Relaxed crystal structures

Gd2HgO4 (C2/m), relaxed in r2SCAN:
{"group": "C2/m", "cell": {"a": 13.679, "b": 3.687, "c": 10.134, "beta": 121.94}, "sites": [["Gd", "4i", 0.1195, 0, 0.4605], ["Gd", "4i", 0.3401, 0, 0.2001], ["Hg", "4i", 0.3864, 0, 0.8389], ["O", "4i", 0.0817, 0, 0.6533], ["O", "4i", 0.2686, 0, 0.3875], ["O", "4i", 0.298, 0, 0.9441], ["O", "4i", 0.4645, 0, 0.7204]]}

Gd2H4S (R-3m), relaxed in r2SCAN:
{"group": "R-3m", "cell": {"a": 3.77, "c": 21.076}, "sites": [["Gd", "6c", 0, 0, 0.2442], ["H", "6c", 0, 0, 0.1371], ["H", "6c", 0, 0, 0.4324], ["S", "3a", 0, 0, 0]]}

BaGd2S4 (Pnma), relaxed in r2SCAN:
{"group": "Pnma", "cell": {"a": 12.329, "b": 4.091, "c": 14.658}, "sites": [["Ba", "4c", 0.2433, 0.25, 0.1607], ["Gd", "4c", 0.0695, 0.25, 0.3912], ["Gd", "4c", 0.0787, 0.25, 0.8976], ["S", "4c", 0.0805, 0.25, 0.5777], ["S", "4c", 0.2919, 0.25, 0.8327], ["S", "4c", 0.3742, 0.25, 0.5231], ["S", "4c", 0.4789, 0.25, 0.2831]]}

EuGd2S4 (I-42d), relaxed in r2SCAN:
{"group": "I-42d", "cell": {"a": 8.517, "c": 8.463}, "sites": [["Eu", "4a", 0, 0, 0], ["Gd", "8d", 0.3749, 0.25, 0.125], ["S", "16e", 0.0731, 0.1752, 0.3099]]}

SrGd2Se4 (I-42d), relaxed in r2SCAN:
{"group": "I-42d", "cell": {"a": 8.948, "c": 8.917}, "sites": [["Sr", "4a", 0, 0, 0], ["Gd", "8d", 0.379, 0.25, 0.125], ["Se", "16e", 0.0727, 0.1743, 0.3131]]}

EuGd2Se4 (I-42d), relaxed in r2SCAN:
{"group": "I-42d", "cell": {"a": 8.89, "c": 8.833}, "sites": [["Eu", "4a", 0, 0, 0], ["Gd", "8d", 0.3754, 0.25, 0.125], ["Se", "16e", 0.0729, 0.1754, 0.3099]]}

PbGd2Se4 (P2/m), relaxed in r2SCAN:
{"group": "P2/m", "cell": {"a": 7.18, "b": 4.203, "c": 7.431, "beta": 107.6}, "sites": [["Pb", "1a", 0, 0, 0], ["Gd", "1f", 0, 0.5, 0.5], ["Gd", "1g", 0.5, 0, 0.5], ["Se", "2m", 0.2381, 0, 0.7226], ["Se", "2n", 0.262, 0.5, 0.2669]]}
